Relaxed crystal structures

ScNb3S5 (P3m1), relaxed in r2SCAN:
{"group": "P3m1", "cell": {"a": 3.439, "c": 15.654}, "sites": [["S", "1a", 0, 0, 0], ["Nb", "1b", "1/3", "2/3", 0.0968], ["S", "1a", 0, 0, 0.1987], ["Sc", "1c", "2/3", "1/3", 0.3073], ["S", "1b", "1/3", "2/3", 0.3991], ["Nb", "1a", 0, 0, 0.488], ["S", "1c", "2/3", "1/3", 0.5988], ["Nb", "1a", 0, 0, 0.6982], ["S", "1c", "2/3", "1/3", 0.7952]]}

ScNb3S5 (P1), relaxed in r2SCAN:
{"group": "P1", "cell": {"a": 5.124, "b": 6.09, "c": 6.127, "alpha": 79.7, "beta": 69.59, "gamma": 66.5}, "sites": [["Sc", "1a", 0, 0, 0], ["Nb", "1a", 0.4459, 0.7247, 0.4595], ["Nb", "1a", 0.6062, 0.2318, 0.62], ["Nb", "1a", 0.7535, 0.5511, 0.7868], ["S", "1a", 0.1432, 0.1738, 0.5806], ["S", "1a", 0.2448, 0.5723, 0.8542], ["S", "1a", 0.5176, 0.951, 0.0041], ["S", "1a", 0.7139, 0.3849, 0.207], ["S", "1a", 0.9041, 0.8033, 0.4285]]}

TaNbW (I4mm), relaxed in r2SCAN:
{"group": "I4mm", "cell": {"a": 3.241, "c": 9.839}, "sites": [["W", "2a", 0, 0, 0], ["Nb", "2a", 0, 0, 0.3395], ["Ta", "2a", 0, 0, 0.6615]]}

NbAsS (Immm), relaxed in r2SCAN:
{"group": "Immm", "cell": {"a": 3.533, "b": 11.975, "c": 5.006}, "sites": [["Nb", "4g", 0, 0.1325, 0], ["As", "4j", 0.5, 0, 0.253], ["S", "4h", 0, 0.2112, 0.5]]}

CsNbPt (P4/nmm), relaxed in r2SCAN:
{"group": "P4/nmm", "origin": 2, "cell": {"a": 4.638, "c": 9.366}, "sites": [["Nb", "2a", 0.75, 0.25, 0], ["Pt", "2c", 0.25, 0.25, 0.1184], ["Cs", "2c", 0.25, 0.25, 0.653]]}
